Relaxed structures from a DFT study of an adlayer of EtCp on Co/Si-terminated CoSi(100)

They can include metastable forms and reference structures, such as a clean host or a free molecule. Learned potentials proposed many of the starting structures, and made any amorphous part.

A slab (C42Co64H54Si64), relaxed in rev-vdW-DF2 with the first 64 atoms held:
224
Lattice="12.4992 0 0 0 12.4992 0 0 0 27.5" pbc="T T F"
Co 0 2.219 6
Co 6.25 2.219 6
Co 3.125 5.344 6
Co 9.374 5.344 6
Co 0 8.469 6
Co 6.25 8.469 6
Co 3.125 11.594 6
Co 9.374 11.594 6
Si 0.983 0 6.055
Si 7.232 0 6.055
Si 4.107 3.125 6.055
Si 10.357 3.125 6.055
Si 0.983 6.25 6.055
Si 7.232 6.25 6.055
Si 4.107 9.374 6.055
Si 10.357 9.374 6.055
Si 4.687 0.58 6.874
Si 10.937 0.58 6.874
Co 2.468 1.562 6.929
Co 8.718 1.562 6.929
Si 1.562 3.704 6.874
Si 7.812 3.704 6.874
Co 5.593 4.687 6.929
Co 11.842 4.687 6.929
Si 4.687 6.829 6.874
Si 10.937 6.829 6.874
Co 2.468 7.812 6.929
Co 8.718 7.812 6.929
Si 1.562 9.954 6.874
Si 7.812 9.954 6.874
Co 5.593 10.937 6.929
Co 11.842 10.937 6.929
Co 4.687 2.468 8.21
Co 10.937 2.468 8.21
Co 1.562 5.593 8.21
Co 7.812 5.593 8.21
Co 4.687 8.718 8.21
Co 10.937 8.718 8.21
Co 1.562 11.842 8.21
Co 7.812 11.842 8.21
Si 0.58 1.562 8.264
Si 6.829 1.562 8.264
Si 3.704 4.687 8.264
Si 9.954 4.687 8.264
Si 0.58 7.812 8.264
Si 6.829 7.812 8.264
Si 3.704 10.937 8.264
Si 9.954 10.937 8.264
Co 5.344 0 9.138
Co 11.594 0 9.138
Si 3.125 0.983 9.084
Si 9.374 0.983 9.084
Co 2.219 3.125 9.138
Co 8.469 3.125 9.138
Si 0 4.107 9.084
Si 6.25 4.107 9.084
Co 5.344 6.25 9.138
Co 11.594 6.25 9.138
Si 3.125 7.232 9.084
Si 9.374 7.232 9.084
Co 2.219 9.374 9.138
Co 8.469 9.374 9.138
Si 0 10.357 9.084
Si 6.25 10.357 9.084
Co 0.016 2.22 10.421
Co 6.269 2.225 10.422
Co 3.142 5.346 10.416
Co 9.392 5.355 10.419
Co 0.005 8.473 10.426
Co 6.274 8.472 10.417
Co 3.139 11.598 10.415
Co 9.393 11.6 10.417
Si 0.983 0.004 10.487
Si 7.238 0.014 10.487
Si 4.113 3.106 10.498
Si 10.356 3.104 10.497
Si 0.977 6.241 10.485
Si 7.243 6.247 10.49
Si 4.116 9.373 10.467
Si 10.356 9.36 10.502
Si 4.695 0.547 11.348
Co 2.477 1.517 11.33
Co 8.723 1.529 11.337
Si 1.577 3.678 11.286
Si 7.823 3.685 11.297
Co 11.856 4.638 11.349
Si 4.72 6.811 11.305
Si 10.942 6.805 11.342
Co 2.477 7.808 11.299
Si 1.584 9.94 11.307
Si 7.853 9.949 11.302
Co 5.597 10.939 11.294
Co 11.852 10.919 11.324
Si 10.943 0.539 11.355
Co 5.613 4.647 11.355
Co 8.735 7.792 11.363
Co 4.719 2.413 12.585
Co 10.964 2.418 12.583
Co 1.601 5.591 12.581
Co 7.868 5.61 12.588
Co 4.725 8.75 12.58
Co 10.954 8.722 12.631
Co 1.617 11.849 12.585
Co 7.872 11.882 12.589
Si 3.729 4.659 12.783
Si 9.969 4.699 12.787
Si 0.586 7.763 12.787
Si 6.857 7.767 12.794
Si 3.692 10.9 12.797
Si 9.963 10.925 12.823
Si 0.595 1.521 12.878
Si 6.837 1.539 12.911
Si 6.342 10.28 13.344
Co 2.251 3.075 13.354
Co 8.488 3.096 13.375
Co 5.325 6.197 13.45
Si 3.221 7.151 13.38
Si 0.123 10.244 13.418
Si 0.134 3.983 13.526
Co 11.655 6.152 13.458
Co 2.201 9.221 13.55
Co 8.436 9.319 13.511
Si 6.397 4.085 13.554
Co 5.383 12.304 13.568
Co 11.668 12.31 13.555
Si 3.198 0.976 13.667
Si 9.452 0.985 13.685
Si 9.502 7.181 13.709
H 6.741 8.114 15.217
C 7.815 8.33 15.213
H 4.969 3.474 15.295
H 3.887 10.894 15.299
H 10.386 10.861 15.333
C 4.256 11.918 15.304
C 10.653 11.916 15.315
C 5.701 4.289 15.421
C 11.393 5.419 15.404
H 1.63 7.856 15.402
H 11.355 3.185 15.47
C 11.983 4.074 15.455
H 10.318 5.544 15.511
C 3.312 0.541 15.647
C 8.751 7.226 15.645
C 1.938 8.885 15.626
C 9.626 0.467 15.67
H 4.088 5.863 15.714
C 8.367 9.546 15.715
C 5.559 12.296 15.721
C 11.93 12.417 15.696
H 8.305 6.244 15.84
H 7.826 10.486 15.805
H 0.323 11.805 15.817
C 5.111 5.56 15.924
H 6.368 11.595 15.913
H 8.639 0.131 16.014
H 2.313 0.263 16.008
C 12.341 6.288 15.995
H 4.147 8.587 15.975
H 12.191 7.355 16.131
H 7.473 3.162 16.199
C 6.815 4.018 16.32
C 0.67 4.19 16.254
C 3.216 9.043 16.311
H 12.393 9.607 16.299
C 5.438 1.041 16.437
C 11.709 1.121 16.451
C 10.374 1.425 16.512
C 4.136 1.462 16.462
H 1.317 3.353 16.498
C 0.976 9.621 16.456
H 3.153 3.354 16.578
C 0.909 5.524 16.561
C 9.417 9.203 16.646
H 9.28 3.262 16.701
C 9.567 7.839 16.718
H 6.258 1.559 16.93
H 12.492 1.694 16.946
H 2.568 6.827 16.972
C 5.815 5.952 17.061
C 3.657 2.637 17.248
H 5.87 8.914 17.172
C 9.808 2.533 17.34
C 6.899 5.022 17.252
H 9.907 9.922 17.303
C 3.035 9.85 17.412
C 1.996 6.026 17.462
C 1.638 10.204 17.519
H 4.532 3.172 17.654
H 2.702 5.207 17.664
H 10.317 6.056 17.675
H 10.646 3.09 17.794
C 10.244 7.136 17.866
H 8.046 1.432 18.046
H 4.345 7.172 18.021
H 11.277 7.498 17.983
H 7.249 8.196 18.016
H 1.839 1.705 18.052
H 7.641 5.094 18.05
C 5.423 6.977 18.091
C 6.161 8.323 18.05
H 3.81 10.185 18.104
H 11.485 11.15 18.055
C 2.728 2.248 18.405
H 1.262 12.107 18.428
C 8.88 2.022 18.451
H 0.849 7.476 18.626
C 1.08 11.035 18.638
C 1.462 6.578 18.792
H 5.914 8.913 18.946
C 12.091 10.833 18.915
H 8.453 2.855 19.029
H 2.382 3.138 18.954
H 9.436 1.371 19.142
H 3.253 1.589 19.112
H 5.594 6.52 19.083
H 11.868 9.774 19.123
H 8.523 6.92 19.22
C 9.532 7.356 19.213
H 0.847 5.828 19.315
H 9.435 8.427 19.443
H 2.295 6.866 19.451
H 1.661 10.821 19.552
H 11.768 11.427 19.783
H 10.111 6.883 20.02

A slab (C42Co64H54Si64), relaxed in rev-vdW-DF2 with the first 64 atoms held:
224
Lattice="12.4992 0 0 0 12.4992 0 0 0 27.5" pbc="T T F"
Co 0 2.219 6
Co 6.25 2.219 6
Co 3.125 5.344 6
Co 9.374 5.344 6
Co 0 8.469 6
Co 6.25 8.469 6
Co 3.125 11.594 6
Co 9.374 11.594 6
Si 0.983 0 6.055
Si 7.232 0 6.055
Si 4.107 3.125 6.055
Si 10.357 3.125 6.055
Si 0.983 6.25 6.055
Si 7.232 6.25 6.055
Si 4.107 9.374 6.055
Si 10.357 9.374 6.055
Si 4.687 0.58 6.874
Si 10.937 0.58 6.874
Co 2.468 1.562 6.929
Co 8.718 1.562 6.929
Si 1.562 3.704 6.874
Si 7.812 3.704 6.874
Co 5.593 4.687 6.929
Co 11.842 4.687 6.929
Si 4.687 6.829 6.874
Si 10.937 6.829 6.874
Co 2.468 7.812 6.929
Co 8.718 7.812 6.929
Si 1.562 9.954 6.874
Si 7.812 9.954 6.874
Co 5.593 10.937 6.929
Co 11.842 10.937 6.929
Co 4.687 2.468 8.21
Co 10.937 2.468 8.21
Co 1.562 5.593 8.21
Co 7.812 5.593 8.21
Co 4.687 8.718 8.21
Co 10.937 8.718 8.21
Co 1.562 11.842 8.21
Co 7.812 11.842 8.21
Si 0.58 1.562 8.264
Si 6.829 1.562 8.264
Si 3.704 4.687 8.264
Si 9.954 4.687 8.264
Si 0.58 7.812 8.264
Si 6.829 7.812 8.264
Si 3.704 10.937 8.264
Si 9.954 10.937 8.264
Co 5.344 0 9.138
Co 11.594 0 9.138
Si 3.125 0.983 9.084
Si 9.374 0.983 9.084
Co 2.219 3.125 9.138
Co 8.469 3.125 9.138
Si 0 4.107 9.084
Si 6.25 4.107 9.084
Co 5.344 6.25 9.138
Co 11.594 6.25 9.138
Si 3.125 7.232 9.084
Si 9.374 7.232 9.084
Co 2.219 9.374 9.138
Co 8.469 9.374 9.138
Si 0 10.357 9.084
Si 6.25 10.357 9.084
Co 0.024 2.223 10.409
Co 6.262 2.22 10.418
Co 9.391 5.349 10.418
Co 3.144 5.355 10.415
Co 0.026 8.472 10.419
Co 6.264 8.473 10.417
Co 3.142 11.6 10.422
Co 9.39 11.598 10.42
Si 4.105 3.115 10.49
Si 10.364 3.117 10.478
Si 0.997 6.259 10.481
Si 7.235 6.256 10.474
Si 4.104 9.36 10.506
Si 10.357 9.376 10.48
Si 0.989 12.492 10.488
Si 7.235 12.481 10.496
Si 4.688 0.557 11.297
Si 10.945 0.559 11.29
Si 1.588 3.693 11.32
Si 7.842 3.685 11.306
Co 5.599 4.676 11.307
Co 11.851 4.691 11.291
Si 10.954 6.809 11.315
Co 8.721 7.798 11.323
Si 1.578 9.931 11.337
Si 7.829 9.919 11.347
Co 5.595 10.881 11.335
Co 11.846 10.893 11.322
Co 2.484 1.545 11.368
Co 8.743 1.528 11.352
Si 4.701 6.802 11.35
Co 2.485 7.795 11.362
Co 4.71 2.477 12.608
Co 10.984 2.487 12.583
Co 1.611 5.62 12.584
Co 7.87 5.623 12.575
Co 4.733 8.694 12.612
Co 10.981 8.705 12.558
Co 1.596 11.842 12.571
Co 7.843 11.807 12.582
Si 0.613 1.545 12.777
Si 6.851 1.526 12.756
Si 9.965 4.632 12.791
Si 3.705 4.658 12.788
Si 0.576 7.762 12.803
Si 6.844 7.784 12.83
Si 3.708 10.92 12.884
Si 9.963 10.933 12.888
Co 5.379 12.452 13.347
Si 6.355 4.015 13.378
Si 0.072 4.06 13.386
Co 11.618 12.457 13.354
Co 8.436 3.048 13.475
Co 5.415 6.081 13.547
Si 9.494 7.149 13.472
Co 8.548 9.223 13.534
Co 2.211 9.291 13.493
Si 0.076 10.346 13.55
Si 3.283 0.905 13.615
Si 9.545 0.944 13.586
Co 2.142 3.085 13.561
Co 11.572 6.109 13.569
Si 3.244 7.189 13.641
Si 6.31 10.322 13.594
H 0.59 1.607 15.229
H 4.19 4.474 15.223
C 1.623 1.958 15.319
C 4.405 5.543 15.274
H 1.822 8.519 15.294
C 7.546 8.851 15.285
H 6.868 2.212 15.426
H 7.373 7.778 15.377
H 11.725 8.985 15.424
H 8.487 0.266 15.544
C 2.745 0.989 15.533
C 8.935 1.273 15.484
H 11.002 4.469 15.469
C 10.987 5.567 15.526
C 6.414 9.82 15.52
C 12.45 9.803 15.511
C 7.932 2.371 15.61
H 8.727 5.742 15.599
C 3.289 6.51 15.558
C 1.38 9.475 15.635
H 2.285 6.099 15.72
C 8.738 9.511 15.701
H 5.433 9.424 15.81
H 2.487 12.447 15.758
C 5.563 6.053 15.918
C 9.686 6.131 15.944
H 9.688 9.012 15.867
H 6.023 0.225 16.033
C 1.978 3.17 15.955
H 6.49 5.491 16.032
H 1.294 4.002 16.121
C 6.999 10.887 16.339
C 3.646 1.688 16.449
H 0.519 5.963 16.419
C 11.954 6.191 16.409
C 8.36 10.718 16.397
C 12.228 10.887 16.447
C 9.977 1.603 16.45
H 10.906 1.044 16.568
C 8.398 3.235 16.6
C 3.842 7.409 16.569
C 1.941 10.351 16.554
C 3.195 2.958 16.714
H 11.255 11.334 16.652
C 5.173 7.144 16.785
H 2.995 10.381 16.832
H 4.561 1.274 16.856
H 9.059 11.366 16.925
C 6.18 12.006 16.871
H 7.847 4.084 17.007
C 9.902 6.979 17.015
C 9.655 2.783 17.105
H 3.277 8.185 17.084
C 0.921 11.212 17.079
H 5.169 11.623 17.107
C 11.31 7.038 17.301
H 6.928 8.189 17.497
H 3.495 4.919 17.554
H 9.141 7.524 17.573
H 1.292 0.73 17.716
H 4.851 3.811 17.78
C 3.749 3.872 17.77
H 7.752 0.664 17.863
H 12.393 2.7 17.85
H 10.62 4.51 17.906
C 6.005 7.731 17.888
C 6.768 0.225 18.084
H 12.09 8.874 18.078
C 10.391 3.477 18.213
H 1.504 7.221 18.151
C 1.105 12.236 18.161
H 6.112 1.041 18.423
C 11.923 7.834 18.414
H 5.435 8.546 18.367
H 6.995 5.876 18.503
H 3.218 11.936 18.632
C 11.666 2.783 18.673
H 0.156 12.329 18.714
C 6.385 6.68 18.943
C 0.74 7.261 18.942
H 6.89 12.02 18.921
H 11.459 1.767 19.042
H 9.695 3.579 19.068
C 2.24 11.913 19.135
C 3.207 3.51 19.162
H 2.109 3.577 19.183
H 11.19 7.906 19.238
H 0.603 6.238 19.326
H 3.485 2.482 19.438
H 5.487 6.22 19.383
H 12.144 3.346 19.488
H 2.111 10.915 19.582
H 6.972 7.137 19.753
H 1.142 7.882 19.756
H 2.274 0.152 19.949
H 3.605 4.194 19.927

A slab (C56Co64H72Si64), relaxed in rev-vdW-DF2 with the first 64 atoms held:
256
Lattice="12.4992 0 0 0 12.4992 0 0 0 27.5" pbc="T T F"
Co 0 2.219 6
Co 6.25 2.219 6
Co 3.125 5.344 6
Co 9.374 5.344 6
Co 0 8.469 6
Co 6.25 8.469 6
Co 3.125 11.594 6
Co 9.374 11.594 6
Si 0.983 0 6.055
Si 7.232 0 6.055
Si 4.107 3.125 6.055
Si 10.357 3.125 6.055
Si 0.983 6.25 6.055
Si 7.232 6.25 6.055
Si 4.107 9.374 6.055
Si 10.357 9.374 6.055
Si 4.687 0.58 6.874
Si 10.937 0.58 6.874
Co 2.468 1.562 6.929
Co 8.718 1.562 6.929
Si 1.562 3.704 6.874
Si 7.812 3.704 6.874
Co 5.593 4.687 6.929
Co 11.842 4.687 6.929
Si 4.687 6.829 6.874
Si 10.937 6.829 6.874
Co 2.468 7.812 6.929
Co 8.718 7.812 6.929
Si 1.562 9.954 6.874
Si 7.812 9.954 6.874
Co 5.593 10.937 6.929
Co 11.842 10.937 6.929
Co 4.687 2.468 8.21
Co 10.937 2.468 8.21
Co 1.562 5.593 8.21
Co 7.812 5.593 8.21
Co 4.687 8.718 8.21
Co 10.937 8.718 8.21
Co 1.562 11.842 8.21
Co 7.812 11.842 8.21
Si 0.58 1.562 8.264
Si 6.829 1.562 8.264
Si 3.704 4.687 8.264
Si 9.954 4.687 8.264
Si 0.58 7.812 8.264
Si 6.829 7.812 8.264
Si 3.704 10.937 8.264
Si 9.954 10.937 8.264
Co 5.344 0 9.138
Co 11.594 0 9.138
Si 3.125 0.983 9.084
Si 9.374 0.983 9.084
Co 2.219 3.125 9.138
Co 8.469 3.125 9.138
Si 0 4.107 9.084
Si 6.25 4.107 9.084
Co 5.344 6.25 9.138
Co 11.594 6.25 9.138
Si 3.125 7.232 9.084
Si 9.374 7.232 9.084
Co 2.219 9.374 9.138
Co 8.469 9.374 9.138
Si 0 10.357 9.084
Si 6.25 10.357 9.084
Co 0.014 2.214 10.426
Co 6.262 2.207 10.427
Co 3.14 5.349 10.418
Co 9.386 5.327 10.428
Co 0.02 8.465 10.422
Co 6.261 8.481 10.425
Co 3.14 11.578 10.429
Co 9.396 11.6 10.418
Si 4.109 3.123 10.473
Si 10.367 3.115 10.498
Si 0.987 6.23 10.485
Si 7.235 6.253 10.475
Si 4.117 9.375 10.494
Si 10.364 9.38 10.464
Si 0.986 12.498 10.481
Si 7.239 12.497 10.483
Si 4.698 0.555 11.316
Si 10.949 0.56 11.321
Co 2.477 1.547 11.302
Si 1.568 3.674 11.329
Si 7.821 3.688 11.315
Co 5.599 4.688 11.29
Si 4.709 6.823 11.311
Si 10.947 6.797 11.305
Co 2.476 7.804 11.339
Co 8.713 7.816 11.291
Si 1.59 9.935 11.301
Si 7.825 9.942 11.317
Co 11.845 10.944 11.343
Co 8.729 1.554 11.357
Co 11.86 4.651 11.386
Co 5.606 10.926 11.377
Co 10.97 2.424 12.61
Co 4.71 2.491 12.591
Co 1.599 5.587 12.601
Co 7.832 5.624 12.596
Co 4.707 8.727 12.617
Co 10.967 8.74 12.559
Co 1.58 11.845 12.6
Co 7.852 11.861 12.589
Si 0.546 7.712 12.744
Si 0.564 1.531 12.814
Si 6.791 1.492 12.762
Si 3.703 4.638 12.784
Si 9.922 4.598 12.773
Si 6.821 7.782 12.846
Si 3.67 10.858 12.796
Si 9.922 10.885 12.768
Si 3.173 0.954 13.421
Si 6.296 4.081 13.408
Si 9.439 7.189 13.374
Si 0.096 10.256 13.422
Si 9.448 0.949 13.541
Co 2.213 3.009 13.541
Co 11.486 6.162 13.511
Si 3.236 7.14 13.462
Si 6.391 10.32 13.527
Co 8.356 3.039 13.56
Si 0.157 4.097 13.647
Co 5.319 6.133 13.555
Co 2.134 9.194 13.645
Co 8.468 9.239 13.564
Co 5.246 12.411 13.578
Co 11.536 12.342 13.702
H 11.544 9.878 15.167
C 11.933 10.924 15.216
H 2.635 0.808 15.288
C 8.802 1.698 15.346
C 2.29 1.891 15.343
H 0.234 8.197 15.286
C 5.796 11.086 15.318
H 5.53 4.11 15.406
H 2.336 6.958 15.447
C 2.404 8.062 15.379
C 1.155 8.776 15.421
H 9.783 11.359 15.369
H 8.485 0.642 15.516
H 0.096 1.342 15.538
H 6.59 2.146 15.455
C 11.97 4.614 15.486
H 3.038 4.933 15.511
C 5.287 5.202 15.463
H 9.845 5.364 15.46
H 8.789 7.361 15.464
H 5.444 10.05 15.501
C 7.594 2.532 15.639
H 11.54 3.599 15.606
C 10.89 5.64 15.623
C 8.504 8.437 15.557
H 3.63 11.623 15.556
C 10.783 11.753 15.583
H 6.28 8.092 15.729
C 4.655 11.987 15.661
C 0.979 1.755 16.028
C 3.922 5.302 16.027
H 1.305 11.776 15.966
H 4.224 2.679 16.224
C 7.18 8.475 16.204
H 7.892 11.107 16.17
C 6.879 11.499 16.223
H 10.848 1.875 16.284
C 9.812 2.193 16.283
C 3.3 8.732 16.338
C 0.513 11.087 16.314
C 3.165 2.485 16.374
H 7.229 5.847 16.449
C 0.469 4.991 16.475
C 6.147 5.779 16.519
H 4.342 8.445 16.483
H 10.475 9.13 16.475
H 1.421 4.489 16.606
C 9.395 9.049 16.566
C 1.179 9.723 16.617
C 11.256 6.466 16.698
C 5.054 0.214 16.799
C 7.895 3.301 16.775
C 11.018 12.149 16.976
C 9.253 3.12 17.145
C 2.64 9.668 17.059
C 6.407 12.439 17.119
C 0.029 6.089 17.2
H 10.597 7.199 17.155
C 1.107 2.175 17.316
H 7.162 3.877 17.332
C 3.993 5.841 17.275
H 4.385 0.811 17.412
C 7.294 9.025 17.449
H 0.559 9.233 17.399
C 12.224 11.75 17.434
C 2.474 2.618 17.547
H 10.254 0.13 17.585
C 5.379 6.116 17.605
C 8.685 9.357 17.696
H 3.154 6.053 17.933
H 10.942 4.086 18.039
H 4.334 10.48 18.047
H 0.305 2.232 18.052
H 1.492 7.409 18.069
H 6.476 9.22 18.142
C 3.247 10.406 18.212
H 8.188 0.283 18.261
C 7.107 0.485 18.329
C 9.941 3.731 18.334
H 8.989 5.694 18.309
H 2.878 11.444 18.251
H 6.999 1.581 18.365
C 0.715 6.696 18.395
H 4.083 3.351 18.727
C 0.236 11.91 18.826
H 1.196 12.456 18.788
C 3.017 3.104 18.853
H 1.256 5.895 18.928
C 5.831 6.618 18.942
H 6.918 6.784 18.926
H 11.743 8.237 18.907
H 10.325 9.971 18.904
C 9.16 4.858 19.005
C 9.23 9.884 18.988
H 10.117 2.929 19.077
H 2.52 4.052 19.137
H 5.375 7.606 19.144
H 0.487 10.911 19.227
H 8.858 10.908 19.169
H 8.179 4.509 19.362
C 12.267 7.389 19.375
H 11.544 1.132 19.454
H 3.46 8.711 19.566
C 3.003 9.713 19.563
H 6.618 11.287 19.627
C 6.54 12.384 19.626
H 5.476 0.142 19.742
H 11.498 6.694 19.742
C 11.79 0.115 19.797
H 3.314 1.137 19.765
H 1.933 9.587 19.779
H 5.887 4.676 19.947
H 9.706 5.25 19.876
H 10.845 12.066 19.912
C 2.837 2.102 20.001
C 5.458 5.679 20.097
H 9.228 7.98 20.059
H 1.772 1.907 20.199
H 4.367 5.56 20.181
H 0.32 7.776 20.245
C 8.862 9.009 20.194
H 7.771 8.957 20.33
H 3.447 10.297 20.384
H 7.077 0.269 20.506
H 12.253 0.199 20.791
H 3.286 2.483 20.93
H 5.83 6.07 21.056
H 9.298 9.411 21.121

A slab (C56Co64H72Si64), relaxed in rev-vdW-DF2 with the first 64 atoms held:
256
Lattice="12.4992 0 0 0 12.4992 0 0 0 27.5" pbc="T T F"
Co 0 2.219 6
Co 6.25 2.219 6
Co 3.125 5.344 6
Co 9.374 5.344 6
Co 0 8.469 6
Co 6.25 8.469 6
Co 3.125 11.594 6
Co 9.374 11.594 6
Si 0.983 0 6.055
Si 7.232 0 6.055
Si 4.107 3.125 6.055
Si 10.357 3.125 6.055
Si 0.983 6.25 6.055
Si 7.232 6.25 6.055
Si 4.107 9.374 6.055
Si 10.357 9.374 6.055
Si 4.687 0.58 6.874
Si 10.937 0.58 6.874
Co 2.468 1.562 6.929
Co 8.718 1.562 6.929
Si 1.562 3.704 6.874
Si 7.812 3.704 6.874
Co 5.593 4.687 6.929
Co 11.842 4.687 6.929
Si 4.687 6.829 6.874
Si 10.937 6.829 6.874
Co 2.468 7.812 6.929
Co 8.718 7.812 6.929
Si 1.562 9.954 6.874
Si 7.812 9.954 6.874
Co 5.593 10.937 6.929
Co 11.842 10.937 6.929
Co 4.687 2.468 8.21
Co 10.937 2.468 8.21
Co 1.562 5.593 8.21
Co 7.812 5.593 8.21
Co 4.687 8.718 8.21
Co 10.937 8.718 8.21
Co 1.562 11.842 8.21
Co 7.812 11.842 8.21
Si 0.58 1.562 8.264
Si 6.829 1.562 8.264
Si 3.704 4.687 8.264
Si 9.954 4.687 8.264
Si 0.58 7.812 8.264
Si 6.829 7.812 8.264
Si 3.704 10.937 8.264
Si 9.954 10.937 8.264
Co 5.344 0 9.138
Co 11.594 0 9.138
Si 3.125 0.983 9.084
Si 9.374 0.983 9.084
Co 2.219 3.125 9.138
Co 8.469 3.125 9.138
Si 0 4.107 9.084
Si 6.25 4.107 9.084
Co 5.344 6.25 9.138
Co 11.594 6.25 9.138
Si 3.125 7.232 9.084
Si 9.374 7.232 9.084
Co 2.219 9.374 9.138
Co 8.469 9.374 9.138
Si 0 10.357 9.084
Si 6.25 10.357 9.084
Co 0.019 2.228 10.413
Co 6.269 2.228 10.414
Co 3.144 5.353 10.413
Co 9.393 5.354 10.415
Co 0.016 8.477 10.415
Co 6.267 8.479 10.414
Co 3.143 11.602 10.413
Co 9.393 11.602 10.415
Si 4.106 3.122 10.501
Si 10.355 3.122 10.499
Si 0.979 6.247 10.498
Si 7.23 6.247 10.501
Si 4.104 9.371 10.502
Si 10.353 9.37 10.504
Si 0.979 12.495 10.5
Si 7.23 12.496 10.503
Si 4.695 0.571 11.294
Si 10.945 0.569 11.297
Co 2.49 1.515 11.337
Co 8.74 1.516 11.338
Si 1.571 3.695 11.292
Si 7.821 3.695 11.296
Co 5.614 4.641 11.339
Co 11.863 4.642 11.341
Si 4.694 6.82 11.295
Si 10.944 6.82 11.302
Co 2.488 7.765 11.337
Co 8.738 7.766 11.341
Si 1.568 9.944 11.294
Si 7.82 9.947 11.296
Co 5.616 10.89 11.339
Co 11.863 10.889 11.339
Co 4.732 2.473 12.578
Co 10.984 2.472 12.574
Co 1.607 5.599 12.572
Co 7.854 5.598 12.579
Co 4.727 8.72 12.579
Co 10.977 8.723 12.583
Co 1.608 11.845 12.576
Co 7.86 11.853 12.584
Si 0.623 1.614 12.816
Si 6.871 1.618 12.82
Si 3.744 4.744 12.816
Si 9.99 4.745 12.817
Si 0.617 7.862 12.818
Si 6.865 7.871 12.814
Si 3.745 10.992 12.814
Si 9.995 10.993 12.823
Co 2.287 3.107 13.325
Co 8.534 3.107 13.331
Co 5.403 6.235 13.332
Co 11.649 6.232 13.343
Co 2.284 9.357 13.327
Co 8.529 9.362 13.331
Co 5.406 12.486 13.327
Co 11.663 12.479 13.333
Si 3.268 0.972 13.683
Si 9.532 0.981 13.688
Si 0.158 4.099 13.665
Si 6.395 4.098 13.681
Si 3.254 7.218 13.687
Si 9.512 7.227 13.701
Si 0.154 10.343 13.687
Si 6.395 10.357 13.682
H 12.258 2.589 15.408
H 12.324 8.808 15.439
H 6.12 2.595 15.462
H 3.704 3.68 15.548
C 12.23 3.687 15.542
H 9.968 3.89 15.549
H 3.004 5.701 15.454
H 9.228 5.759 15.514
H 6.763 6.74 15.477
H 6.161 8.884 15.482
H 3.698 9.873 15.536
H 3.019 11.961 15.456
H 9.285 12.008 15.496
H 0.585 0.511 15.587
C 2.86 0.551 15.57
H 6.879 0.616 15.611
C 9.152 0.603 15.59
C 5.978 3.686 15.57
H 0.546 6.692 15.602
C 2.826 6.787 15.571
C 9.037 6.844 15.593
C 12.242 9.903 15.571
C 5.97 9.971 15.571
H 9.971 10.027 15.577
C 7.638 7.08 16.037
C 1.498 0.798 16.111
C 7.798 0.898 16.126
C 4.612 3.966 16.083
C 10.903 4.087 16.075
C 1.459 6.999 16.118
C 4.591 10.196 16.074
C 10.9 10.257 16.101
H 4.845 1.012 16.599
H 11.149 1.034 16.61
C 3.757 1.061 16.636
C 10.064 1.117 16.643
H 1.744 3.899 16.587
C 0.669 4.065 16.623
H 7.951 4.133 16.628
C 6.864 4.195 16.645
C 3.713 7.313 16.638
H 4.801 7.293 16.593
H 1.75 10.216 16.611
C 0.669 10.344 16.642
C 6.829 10.522 16.649
H 7.918 10.495 16.64
C 9.851 7.416 16.697
H 10.94 7.394 16.73
C 4.706 4.536 17.315
C 11.061 4.593 17.33
C 7.652 7.693 17.251
C 4.654 10.779 17.301
C 11.042 10.81 17.337
C 1.607 1.349 17.35
C 7.921 1.477 17.351
C 1.559 7.546 17.361
C 3.013 1.504 17.693
C 9.332 1.603 17.689
C 12.466 4.547 17.695
C 6.108 4.667 17.682
C 2.963 7.739 17.697
C 9.028 7.897 17.677
C 12.452 10.848 17.692
C 6.047 10.974 17.675
H 6.778 7.988 17.832
H 3.871 4.848 17.942
H 3.803 11.061 17.921
H 0.778 1.632 18
H 7.101 1.8 17.992
H 10.261 4.959 17.971
H 0.725 7.802 18.015
H 10.236 11.171 17.974
H 4.621 2.139 18.928
H 10.937 2.27 18.924
H 1.496 5.4 18.905
H 7.695 5.363 18.911
H 4.555 8.467 18.901
H 1.579 11.415 18.941
C 3.527 2.024 18.998
C 9.848 2.115 18.999
C 0.538 4.872 19.045
C 6.609 5.192 18.989
C 3.475 8.277 18.997
C 9.423 8.515 18.982
H 10.519 8.612 19.015
H 9.021 9.545 19.03
C 0.485 11.31 19.012
C 6.503 11.537 18.984
H 7.596 11.672 18.955
H 6.071 0.048 19.119
H 3.123 3.038 19.175
H 9.406 3.107 19.208
H 6.155 6.181 19.186
H 3.007 9.259 19.199
H 0.092 12.319 19.236
H 11.82 6.635 19.476
H 0.792 3.924 19.558
H 9.979 0.185 20.02
H 6.769 3.281 20.041
C 12.115 5.686 19.951
H 3.676 6.368 20.046
H 0.503 9.358 19.999
H 3.571 0.122 20.077
H 6.545 9.666 20.113
C 3.171 1.141 20.201
C 9.534 1.18 20.177
C 6.313 4.273 20.182
H 11.192 5.131 20.181
H 9.324 6.72 20.228
C 3.215 7.357 20.198
H 7.831 7.679 20.233
C 8.928 7.746 20.214
C 0.125 10.377 20.177
C 6.116 10.676 20.194
H 8.449 1.044 20.301
H 2.082 1.058 20.33
H 5.231 4.126 20.317
H 11.534 10.31 20.314
H 5.024 10.568 20.278
H 2.138 7.205 20.362
H 0.105 5.921 20.907
H 3.59 1.558 21.13
H 9.933 1.587 21.118
H 6.713 4.702 21.113
H 3.637 7.79 21.118
H 9.25 8.247 21.14
H 0.561 10.742 21.119
H 6.482 11.127 21.129
